Relaxed structures from a DFT study of an adlayer of SiCl on Si-terminated HfSi(210) (axes b < c < a)

They can include metastable forms and reference structures, such as a clean host or a free molecule. Learned potentials proposed many of the starting structures, and made any amorphous part.

A slab (Cl12Hf24Si36), relaxed in rev-vdW-DF2 with the first 20 atoms held:
72
Lattice="11.48 0 0 -4.7718 9.3161 0 0 0 25" pbc="T T F"
Si 0.788 1.233 6
Si 4.815 4.577 6
Si -1.598 5.891 6
Si 2.429 9.235 6
Hf 9.566 1.217 6.156
Hf 3.223 2.393 6.156
Hf 7.18 5.875 6.156
Hf 0.837 7.051 6.156
Hf 6.514 2.595 6.669
Hf 0.172 3.771 6.669
Hf 4.129 7.253 6.669
Hf -2.214 8.428 6.669
Si 4.923 0.411 6.825
Si 8.95 3.754 6.825
Si 2.537 5.069 6.825
Si 6.564 8.412 6.825
Si 2.329 3.303 8.543
Si 7.395 4.618 8.543
Si -0.057 7.961 8.543
Si 5.009 9.276 8.543
Hf 4.674 4.611 8.714
Hf 2.288 9.269 8.714
Hf 0.748 1.111 8.756
Hf -1.638 5.769 8.756
Hf 4.034 1.33 9.227
Hf 9.186 2.491 9.22
Hf 1.648 5.988 9.227
Hf 6.8 7.149 9.22
Si 6.456 2.515 9.329
Si 4.07 7.173 9.329
Si 0.071 3.798 9.382
Si -2.315 8.456 9.382
Si -0.136 2.084 11.122
Si -2.522 6.742 11.122
Si 4.988 3.329 11.16
Si 2.602 7.987 11.161
Hf 2.228 3.373 11.27
Hf 7.471 4.447 11.309
Hf -0.158 8.031 11.27
Hf 5.085 9.105 11.309
Hf 6.761 1.229 11.598
Hf 4.375 5.887 11.598
Hf 1.563 0.087 11.833
Hf -0.823 4.746 11.833
Si 3.951 1.343 11.971
Si 9.166 2.377 11.979
Si 1.565 6.001 11.971
Si 6.78 7.035 11.979
Si 5.312 0.12 13.516
Si 2.926 4.778 13.516
Si 1.257 2.42 13.575
Si -1.129 7.078 13.575
Si 6.997 2.856 13.671
Si 4.61 7.514 13.671
Si 8.827 4.548 13.825
Si 6.441 9.205 13.825
Si -0.788 3.17 14.605
Si -3.175 7.827 14.606
Cl 5.514 3.7 14.943
Cl 3.128 8.358 14.943
Si 8.691 2.003 15.047
Si 6.304 6.66 15.047
Cl 2.37 1.93 15.272
Cl -0.016 6.589 15.272
Cl 5.109 0.456 15.536
Cl 2.723 5.114 15.536
Cl 10.824 0.409 15.9
Cl 8.439 5.067 15.901
Cl -0.191 3.648 16.553
Cl -2.577 8.306 16.553
Cl 8.092 1.909 17.029
Cl 5.705 6.567 17.029

A slab (Cl12Hf24Si36), relaxed in rev-vdW-DF2 with the first 20 atoms held:
72
Lattice="11.48 0 0 -4.7718 9.3161 0 0 0 25" pbc="T T F"
Si 0.788 1.233 6
Si 4.815 4.577 6
Si -1.598 5.891 6
Si 2.429 9.235 6
Hf 9.566 1.217 6.156
Hf 3.223 2.393 6.156
Hf 7.18 5.875 6.156
Hf 0.837 7.051 6.156
Hf 6.514 2.595 6.669
Hf 0.172 3.771 6.669
Hf 4.129 7.253 6.669
Hf -2.214 8.428 6.669
Si 4.923 0.411 6.825
Si 8.95 3.754 6.825
Si 2.537 5.069 6.825
Si 6.564 8.412 6.825
Si 2.329 3.303 8.543
Si 7.395 4.618 8.543
Si -0.057 7.961 8.543
Si 5.009 9.276 8.543
Hf 4.683 4.61 8.714
Hf 2.284 9.267 8.707
Hf 0.738 1.115 8.784
Hf -1.648 5.775 8.768
Hf 4.043 1.337 9.225
Hf 9.191 2.481 9.196
Hf 1.648 5.991 9.224
Hf 6.8 7.156 9.233
Si 6.455 2.523 9.317
Si 4.064 7.184 9.321
Si 0.065 3.807 9.404
Si -2.313 8.467 9.399
Si -2.535 6.779 11.139
Si -0.109 2.129 11.192
Si 4.986 3.318 11.173
Hf 2.284 3.355 11.209
Si 2.604 7.966 11.179
Hf 7.396 4.513 11.285
Hf -0.155 7.994 11.294
Hf 5.053 9.177 11.45
Hf 6.719 1.19 11.554
Hf 4.383 5.876 11.554
Si 9.041 2.497 11.821
Hf 1.574 0.096 11.861
Hf -0.871 4.774 11.918
Si 3.977 1.282 11.97
Si 1.591 5.927 11.984
Si 6.757 7.088 11.961
Si 5.444 0.048 13.529
Si 6.785 2.914 13.53
Si 3.079 4.682 13.486
Si 1.639 2.47 13.653
Si -1.063 7.085 13.657
Si 4.682 7.326 13.698
Si 9.905 1.792 13.833
Si 8.208 5.249 13.877
Si 6.439 9.033 13.992
Si -0.228 3.6 14.441
Si -3.004 7.981 14.743
Si 6.511 6.52 14.94
Cl 5.423 3.489 15.005
Cl 3.227 7.983 15.038
Cl 8.127 1.872 15.135
Cl 2.641 1.704 15.308
Cl 0.027 6.543 15.367
Cl 2.737 4.937 15.51
Cl 5.323 0.283 15.574
Cl 8.752 4.775 15.883
Cl 10.823 0.314 16.047
Cl -0.024 3.469 16.524
Cl -2.498 8.208 16.745
Cl 5.992 6.354 16.936
